Relaxed structures from a DFT study of Sb on Ge's site at the 90° Shockley partial in Ge (Fd-3m)

They can include metastable forms and reference structures, such as a clean host or a free molecule. Learned potentials proposed many of the starting structures, and made any amorphous part.

The defect in the dipole's cell (Ge575Sb), relaxed in r2SCAN:
576
Lattice="19.6782 -19.7375 0.0104 21.9969 19.7375 -0.0297 0 0 16.0607" pbc="T T T"
Ge 20.507 -16.854 0.017
Ge 22.788 -16.017 0.014
Ge 15.738 -13.557 0.016
Ge 22.694 -13.56 0.011
Ge 18.056 -12.732 0.017
Ge 24.972 -12.696 0.007
Ge 11.009 -10.29 0.016
Ge 18.021 -10.266 0.012
Ge 24.941 -10.256 0.004
Ge 20.343 -9.449 0.009
Ge 20.371 -6.986 0.009
Ge 27.252 -7.007 -0.005
Ge 15.729 -6.156 0.002
Ge 22.695 -6.164 0.005
Ge 29.561 -6.218 0.017
Ge 8.611 -6.141 0.006
Ge 29.555 -3.776 0.024
Ge 15.83 -3.687 0.002
Ge 22.798 -3.703 0.005
Ge 3.828 -2.876 0.017
Ge 18.202 -2.878 0.002
Ge 25.13 -2.879 -0.005
Ge 18.519 -0.426 0.007
Ge 1.132 0.417 0.032
Ge 35.529 2.837 0.008
Ge 7.672 2.918 -0.007
Ge 21.15 2.87 -0.003
Ge 14.357 3.019 0.013
Ge 30.612 3.59 0.041
Ge 23.497 3.703 -0.003
Ge 37.835 3.714 0
Ge 16.66 3.763 0
Ge 30.653 6.095 0.011
Ge 16.721 6.199 0.003
Ge 23.61 6.164 -0.005
Ge 33.002 6.941 -0.008
Ge 19.026 7.004 -0.005
Ge 25.951 6.975 -0.002
Ge 25.983 9.445 -0.006
Ge 12.158 9.455 -0.016
Ge 19.048 9.452 -0.002
Ge 14.458 10.249 0.021
Ge 21.351 10.28 -0.01
Ge 28.314 10.265 0.005
Ge 21.317 12.737 -0.012
Ge 28.289 12.742 -0.01
Ge 16.723 13.497 -0.018
Ge 23.62 13.564 -0.015
Ge 23.523 16.024 -0.015
Ge 18.901 16.834 -0.017
Ge 31.894 -3.139 0.137
Ge 3.497 -0.413 0.081
Ge 7.949 0.451 0.069
Ge 14.435 12.682 0.054
Ge 13.923 0.641 0.271
Sb 32.458 -0.618 0.669
Ge 11.604 0.649 1.3
Ge 34.933 -0.637 1.775
Ge 11.042 3.001 1.837
Ge 12.196 -6.079 1.942
Ge 12.232 -3.575 1.871
Ge 24.334 0.408 1.939
Ge 8.716 7.066 1.936
Ge 17.051 -16.85 2.026
Ge 19.345 -16.012 2.026
Ge 19.236 -13.555 2.021
Ge 26.124 -13.526 1.999
Ge 14.511 -12.785 2.024
Ge 21.538 -12.731 2.017
Ge 14.504 -10.289 2.011
Ge 21.5 -10.275 2.013
Ge 28.375 -10.25 1.982
Ge 16.842 -9.457 2.022
Ge 30.69 -9.499 2.002
Ge 9.838 -9.432 2.025
Ge 23.803 -9.442 2.014
Ge 30.68 -7.08 2.012
Ge 16.874 -6.979 2.022
Ge 23.826 -6.991 2.012
Ge 9.843 -6.924 2.009
Ge 19.218 -6.167 2.018
Ge 26.135 -6.175 2.006
Ge 5.032 -3.687 2.03
Ge 19.323 -3.701 2.02
Ge 26.22 -3.722 2.007
Ge 35.234 -3.048 2.011
Ge 21.671 -2.874 2.01
Ge 7.353 -2.826 2.04
Ge 14.675 -2.814 1.988
Ge 28.757 -0.458 1.973
Ge 21.962 -0.42 1.989
Ge 17.49 0.424 2.037
Ge 39.374 0.424 1.99
Ge 4.266 2.887 2.014
Ge 17.718 2.88 2.011
Ge 24.654 2.86 1.991
Ge 34.186 3.545 2.012
Ge 27.048 3.648 1.99
Ge 20.04 3.705 2.007
Ge 6.51 3.769 1.979
Ge 13.271 3.897 1.994
Ge 27.129 6.13 1.995
Ge 34.167 6.068 1.997
Ge 20.147 6.161 2.003
Ge 13.298 6.302 2.008
Ge 29.489 6.927 2.036
Ge 15.608 7.032 2.011
Ge 22.466 6.994 2.002
Ge 29.507 9.432 2.009
Ge 15.612 9.459 2.023
Ge 22.5 9.456 2.001
Ge 17.904 10.276 2.006
Ge 24.821 10.28 1.999
Ge 17.869 12.719 2.006
Ge 24.796 12.747 1.996
Ge 20.154 13.553 1.998
Ge 27.115 13.582 1.998
Ge 20.055 16.004 1.991
Ge 22.332 16.847 1.991
Ge 22.021 19.309 2.002
Ge 32.974 -6.299 2.107
Ge 28.532 -2.921 2.053
Ge 15.177 -0.384 2.081
Ge 4.671 0.437 2.086
Ge 31.715 2.812 2.128
Ge 32.964 -3.874 2.184
Ge 7.084 -0.354 2.194
Ge 30.986 0.45 2.547
Ge 11.742 -0.357 3.603
Ge 11.127 -2.763 3.907
Ge 38.202 -0.44 3.948
Ge 35.801 0.379 3.886
Ge 9.887 3.853 3.859
Ge 9.872 6.276 3.92
Ge 20.516 -16.849 4.033
Ge 22.794 -16.009 4.032
Ge 15.732 -13.575 4.025
Ge 22.691 -13.558 4.024
Ge 18.052 -12.745 4.027
Ge 24.978 -12.728 4.017
Ge 11.007 -10.296 4.027
Ge 18.021 -10.279 4.023
Ge 24.937 -10.285 4.016
Ge 20.342 -9.459 4.021
Ge 27.229 -9.468 3.998
Ge 13.335 -9.424 4.011
Ge 20.372 -6.998 4.02
Ge 27.229 -7.042 4.011
Ge 13.35 -6.92 3.984
Ge 29.54 -6.313 4.016
Ge 22.69 -6.168 4.019
Ge 8.68 -6.054 4.028
Ge 15.711 -6.128 4.027
Ge 29.562 -3.907 4.033
Ge 22.791 -3.712 4.014
Ge 15.786 -3.647 4.033
Ge 8.669 -3.533 4.019
Ge 3.799 -2.885 4.028
Ge 18.18 -2.863 4.03
Ge 25.111 -2.888 4.012
Ge 3.477 -0.421 4.034
Ge 25.328 -0.432 3.991
Ge 1.151 0.427 4.012
Ge 20.868 0.416 4.032
Ge 27.637 0.384 3.96
Ge 28.159 2.814 4.036
Ge 35.5 2.845 3.995
Ge 14.294 2.908 3.977
Ge 21.163 2.87 4.011
Ge 7.622 3.016 4.013
Ge 16.606 3.711 4.014
Ge 23.511 3.699 4.001
Ge 37.823 3.695 3.997
Ge 16.699 6.164 4.016
Ge 23.621 6.166 4.003
Ge 33 6.933 4.016
Ge 19.009 6.982 4.009
Ge 25.965 6.981 4
Ge 12.159 7.069 4.013
Ge 19.038 9.433 4.008
Ge 12.152 9.487 4.021
Ge 26.002 9.46 4
Ge 14.466 10.236 4.041
Ge 21.34 10.269 4.009
Ge 28.339 10.297 4.01
Ge 21.308 12.726 4.006
Ge 28.337 12.793 4
Ge 16.722 13.513 4.026
Ge 23.609 13.553 4.002
Ge 23.504 16.01 3.998
Ge 18.907 16.844 4.001
Ge 36.343 -3.783 4.054
Ge 18.497 -0.411 4.084
Ge 14.034 0.447 4.059
Ge 30.643 6.102 4.082
Ge 14.453 12.656 4.082
Ge 31.788 -3.003 4.191
Ge 30.598 3.602 4.169
Ge 8.05 0.628 4.297
Ge 31.219 -0.661 4.781
Ge 10.36 0.64 5.337
Ge 28.89 -0.651 5.769
Ge 10.922 2.981 5.867
Ge 17.025 -16.86 6.04
Ge 19.327 -16.025 6.041
Ge 19.226 -13.565 6.038
Ge 26.122 -13.511 6.039
Ge 14.556 -12.737 6.033
Ge 21.53 -12.741 6.035
Ge 14.527 -10.259 6.016
Ge 21.491 -10.285 6.032
Ge 28.383 -10.26 6
Ge 23.794 -9.459 6.024
Ge 30.682 -9.465 6.037
Ge 9.836 -9.439 6.037
Ge 16.859 -9.444 6.028
Ge 16.887 -6.975 6.023
Ge 23.81 -7.012 6.026
Ge 30.676 -7.045 6.047
Ge 9.843 -6.934 6.031
Ge 19.228 -6.167 6.026
Ge 26.116 -6.209 6.019
Ge 12.191 -6.087 6.008
Ge 26.17 -3.774 6.023
Ge 5.015 -3.708 6.023
Ge 19.336 -3.706 6.024
Ge 12.218 -3.585 5.98
Ge 28.472 -3.031 6.014
Ge 21.682 -2.875 6.024
Ge 35.172 -2.926 6.032
Ge 7.317 -2.822 6.016
Ge 34.894 -0.46 5.972
Ge 21.973 -0.423 6.035
Ge 24.303 0.425 6.018
Ge 39.364 0.415 5.955
Ge 4.272 2.9 6.028
Ge 17.704 2.872 6.024
Ge 24.631 2.875 6.019
Ge 13.232 3.741 5.994
Ge 20.035 3.697 6.016
Ge 27.003 3.689 6.021
Ge 34.318 3.674 6.038
Ge 6.521 3.793 6.041
Ge 13.267 6.186 6.004
Ge 20.143 6.158 6.016
Ge 27.11 6.158 6.019
Ge 34.232 6.15 6.02
Ge 8.731 7.045 5.955
Ge 15.574 6.985 6.026
Ge 22.467 6.983 6.012
Ge 15.596 9.424 6.044
Ge 22.5 9.446 6.012
Ge 29.496 9.459 6.027
Ge 17.897 10.242 6.019
Ge 24.821 10.266 6.01
Ge 17.873 12.684 6.018
Ge 24.79 12.733 6.006
Ge 20.15 13.553 6.012
Ge 27.107 13.564 6.006
Ge 20.061 16.011 6.012
Ge 22.341 16.851 6.008
Ge 22.047 19.318 5.986
Ge 32.975 -6.271 6.088
Ge 32.954 -3.848 6.143
Ge 14.629 -2.814 6.066
Ge 6.804 -0.384 6.126
Ge 4.502 0.433 6.066
Ge 17.318 0.429 6.093
Ge 31.995 2.809 6.144
Ge 29.461 6.973 6.056
Ge 14.892 -0.346 6.199
Ge 32.623 0.4 6.454
Ge 10.227 -0.388 7.615
Ge 10.849 -2.8 7.913
Ge 27.923 0.348 7.859
Ge 36.042 0.384 7.938
Ge 9.889 3.841 7.908
Ge 20.51 -16.854 8.048
Ge 22.79 -16.016 8.045
Ge 15.737 -13.561 8.047
Ge 22.696 -13.559 8.041
Ge 18.055 -12.734 8.047
Ge 24.974 -12.693 8.038
Ge 11.007 -10.291 8.046
Ge 18.02 -10.267 8.042
Ge 24.945 -10.252 8.034
Ge 13.344 -9.45 8.026
Ge 20.342 -9.449 8.04
Ge 27.247 -9.436 8.009
Ge 13.375 -6.962 8
Ge 20.37 -6.987 8.039
Ge 27.264 -6.997 8.026
Ge 15.728 -6.156 8.033
Ge 22.694 -6.164 8.035
Ge 29.571 -6.196 8.048
Ge 8.611 -6.141 8.036
Ge 36.327 -3.8 8.013
Ge 8.526 -3.665 8.025
Ge 15.829 -3.687 8.032
Ge 22.797 -3.703 8.036
Ge 3.829 -2.876 8.048
Ge 18.201 -2.878 8.032
Ge 25.127 -2.878 8.027
Ge 18.517 -0.426 8.039
Ge 25.503 -0.433 7.96
Ge 38.345 -0.436 7.99
Ge 20.849 0.419 8.021
Ge 28.205 2.815 7.986
Ge 35.53 2.823 8.041
Ge 7.672 2.918 8.024
Ge 21.149 2.87 8.028
Ge 14.357 3.018 8.043
Ge 23.495 3.703 8.027
Ge 37.831 3.711 8.032
Ge 16.66 3.762 8.03
Ge 30.649 6.095 8.043
Ge 16.722 6.197 8.033
Ge 23.609 6.164 8.026
Ge 9.864 6.262 7.963
Ge 32.998 6.941 8.024
Ge 12.164 7.034 8.006
Ge 19.027 7.003 8.026
Ge 25.95 6.976 8.029
Ge 25.982 9.446 8.024
Ge 12.158 9.454 8.015
Ge 19.049 9.451 8.029
Ge 14.458 10.25 8.05
Ge 21.351 10.28 8.02
Ge 28.313 10.268 8.036
Ge 21.317 12.736 8.019
Ge 28.288 12.745 8.021
Ge 16.721 13.503 8.014
Ge 23.621 13.564 8.016
Ge 23.524 16.024 8.016
Ge 18.897 16.834 8.015
Ge 29.605 -3.752 8.058
Ge 3.499 -0.413 8.111
Ge 1.136 0.417 8.064
Ge 7.949 0.451 8.099
Ge 30.616 3.592 8.071
Ge 14.434 12.682 8.084
Ge 31.915 -2.984 8.18
Ge 13.924 0.641 8.301
Ge 32.482 -0.644 8.718
Ge 11.604 0.649 9.33
Ge 34.792 -0.633 9.761
Ge 12.231 -3.575 9.901
Ge 11.042 3.001 9.868
Ge 26.124 -13.527 10.029
Ge 21.538 -12.731 10.047
Ge 14.503 -10.292 10.041
Ge 21.501 -10.274 10.043
Ge 28.375 -10.251 10.012
Ge 30.689 -9.5 10.03
Ge 23.804 -9.44 10.044
Ge 30.681 -7.082 10.037
Ge 23.828 -6.99 10.042
Ge 9.843 -6.923 10.04
Ge 19.217 -6.168 10.049
Ge 26.137 -6.173 10.034
Ge 12.196 -6.078 9.973
Ge 26.226 -3.72 10.035
Ge 35.221 -3.022 10.038
Ge 21.669 -2.874 10.041
Ge 14.675 -2.814 10.018
Ge 28.787 -0.454 9.988
Ge 21.961 -0.42 10.021
Ge 24.332 0.409 9.971
Ge 39.378 0.422 10.016
Ge 4.266 2.887 10.045
Ge 17.718 2.88 10.043
Ge 24.653 2.861 10.021
Ge 34.174 3.538 10.034
Ge 27.047 3.649 10.017
Ge 20.039 3.705 10.039
Ge 6.51 3.769 10.009
Ge 13.271 3.897 10.024
Ge 27.128 6.131 10.025
Ge 34.164 6.06 10.025
Ge 20.147 6.161 10.034
Ge 13.299 6.301 10.038
Ge 15.609 7.03 10.04
Ge 22.465 6.994 10.033
Ge 8.716 7.066 9.966
Ge 29.506 9.435 10.039
Ge 22.5 9.456 10.031
Ge 17.904 10.277 10.036
Ge 24.821 10.28 10.03
Ge 17.868 12.72 10.034
Ge 24.796 12.747 10.027
Ge 20.154 13.553 10.028
Ge 27.115 13.583 10.03
Ge 20.054 16.003 10.02
Ge 22.332 16.846 10.021
Ge 22.024 19.308 10.031
Ge 17.053 -16.852 10.055
Ge 19.345 -16.012 10.057
Ge 19.236 -13.555 10.051
Ge 14.507 -12.788 10.052
Ge 16.84 -9.459 10.052
Ge 9.838 -9.431 10.055
Ge 16.873 -6.98 10.052
Ge 32.969 -6.29 10.128
Ge 5.032 -3.687 10.061
Ge 19.322 -3.701 10.051
Ge 28.536 -2.915 10.071
Ge 7.353 -2.825 10.071
Ge 15.177 -0.384 10.112
Ge 4.673 0.437 10.117
Ge 17.489 0.424 10.069
Ge 31.711 2.768 10.14
Ge 29.487 6.932 10.063
Ge 15.613 9.457 10.051
Ge 32.959 -3.868 10.178
Ge 7.085 -0.354 10.224
Ge 31.076 0.364 10.418
Ge 11.742 -0.357 11.633
Ge 35.785 0.36 11.846
Ge 11.127 -2.763 11.938
Ge 9.887 3.853 11.889
Ge 9.872 6.276 11.949
Ge 24.978 -12.729 12.047
Ge 24.936 -10.286 12.046
Ge 27.229 -9.469 12.027
Ge 13.335 -9.424 12.04
Ge 20.372 -6.998 12.049
Ge 27.228 -7.043 12.039
Ge 13.35 -6.92 12.014
Ge 29.538 -6.315 12.04
Ge 22.691 -6.167 12.048
Ge 29.562 -3.91 12.05
Ge 22.793 -3.711 12.043
Ge 8.669 -3.533 12.05
Ge 25.113 -2.886 12.037
Ge 25.343 -0.429 12.016
Ge 38.192 -0.44 11.964
Ge 1.153 0.427 12.04
Ge 27.657 0.384 11.972
Ge 35.497 2.831 12.009
Ge 14.294 2.908 12.008
Ge 21.163 2.87 12.042
Ge 7.622 3.016 12.043
Ge 16.605 3.712 12.045
Ge 23.511 3.699 12.031
Ge 37.818 3.691 12.022
Ge 16.699 6.164 12.047
Ge 23.621 6.166 12.034
Ge 32.999 6.933 12.041
Ge 19.009 6.982 12.04
Ge 25.965 6.981 12.03
Ge 12.159 7.068 12.043
Ge 19.038 9.433 12.038
Ge 12.151 9.486 12.049
Ge 26.002 9.461 12.031
Ge 21.34 10.269 12.039
Ge 28.339 10.297 12.041
Ge 21.307 12.726 12.035
Ge 28.337 12.793 12.031
Ge 23.609 13.553 12.032
Ge 23.504 16.01 12.027
Ge 18.904 16.845 12.027
Ge 20.516 -16.849 12.063
Ge 22.794 -16.009 12.062
Ge 15.73 -13.578 12.052
Ge 22.691 -13.559 12.055
Ge 18.05 -12.747 12.056
Ge 11.007 -10.297 12.056
Ge 18.021 -10.28 12.053
Ge 20.342 -9.459 12.051
Ge 8.68 -6.054 12.058
Ge 15.711 -6.128 12.057
Ge 36.339 -3.778 12.067
Ge 15.785 -3.647 12.064
Ge 3.799 -2.885 12.058
Ge 18.179 -2.863 12.06
Ge 3.478 -0.421 12.065
Ge 18.498 -0.411 12.115
Ge 14.034 0.448 12.09
Ge 20.869 0.416 12.064
Ge 28.158 2.815 12.061
Ge 30.644 6.096 12.102
Ge 14.466 10.234 12.067
Ge 14.452 12.654 12.096
Ge 16.72 13.516 12.052
Ge 31.793 -3.015 12.191
Ge 30.594 3.595 12.164
Ge 8.05 0.628 12.328
Ge 31.212 -0.668 12.698
Ge 10.36 0.64 13.368
Ge 28.914 -0.645 13.782
Ge 10.921 2.981 13.897
Ge 14.528 -10.256 14.045
Ge 28.381 -10.262 14.03
Ge 26.117 -6.207 14.047
Ge 12.191 -6.087 14.038
Ge 26.171 -3.771 14.048
Ge 12.218 -3.585 14.011
Ge 28.474 -3.024 14.026
Ge 7.316 -2.822 14.047
Ge 34.935 -0.462 13.969
Ge 24.314 0.423 14.044
Ge 39.361 0.415 13.97
Ge 24.633 2.875 14.049
Ge 13.232 3.741 14.025
Ge 20.035 3.697 14.046
Ge 27.004 3.689 14.048
Ge 13.267 6.186 14.034
Ge 20.143 6.158 14.047
Ge 27.111 6.158 14.049
Ge 34.236 6.157 14.045
Ge 8.731 7.044 13.985
Ge 22.467 6.984 14.043
Ge 22.499 9.446 14.043
Ge 17.896 10.242 14.047
Ge 24.821 10.266 14.041
Ge 17.873 12.684 14.042
Ge 24.79 12.733 14.036
Ge 20.15 13.554 14.042
Ge 27.107 13.564 14.037
Ge 20.061 16.011 14.038
Ge 22.341 16.851 14.037
Ge 22.046 19.318 14.012
Ge 17.023 -16.859 14.065
Ge 19.326 -16.025 14.07
Ge 19.225 -13.565 14.067
Ge 26.122 -13.512 14.069
Ge 14.559 -12.733 14.061
Ge 21.529 -12.741 14.064
Ge 21.49 -10.284 14.062
Ge 23.794 -9.458 14.053
Ge 30.682 -9.468 14.066
Ge 9.837 -9.44 14.066
Ge 16.861 -9.443 14.058
Ge 16.888 -6.974 14.053
Ge 23.811 -7.011 14.055
Ge 30.673 -7.047 14.072
Ge 9.843 -6.934 14.061
Ge 32.978 -6.289 14.109
Ge 19.23 -6.166 14.056
Ge 32.963 -3.869 14.133
Ge 5.015 -3.708 14.054
Ge 19.338 -3.705 14.054
Ge 21.684 -2.874 14.054
Ge 35.177 -2.933 14.056
Ge 14.629 -2.814 14.097
Ge 21.981 -0.423 14.064
Ge 4.501 0.433 14.097
Ge 17.318 0.429 14.124
Ge 4.271 2.899 14.058
Ge 17.704 2.873 14.055
Ge 31.988 2.857 14.148
Ge 34.328 3.682 14.054
Ge 6.521 3.792 14.072
Ge 15.574 6.987 14.056
Ge 29.464 6.968 14.08
Ge 15.595 9.426 14.072
Ge 29.498 9.456 14.056
Ge 6.804 -0.384 14.157
Ge 14.892 -0.346 14.229
Ge 32.657 0.451 14.283
Ge 10.226 -0.388 15.645
Ge 10.849 -2.8 15.943
Ge 27.939 0.349 15.883
Ge 36.06 0.403 15.944
Ge 9.889 3.841 15.938
Ge 27.243 -9.444 16.039
Ge 13.375 -6.962 16.03
Ge 36.333 -3.806 16.036
Ge 25.512 -0.435 15.989
Ge 38.359 -0.435 16.014
Ge 20.852 0.418 16.049
Ge 28.203 2.816 16.016
Ge 9.864 6.262 15.994
Ge 12.163 7.034 16.037
Ge 13.345 -9.449 16.056
Ge 8.526 -3.665 16.055
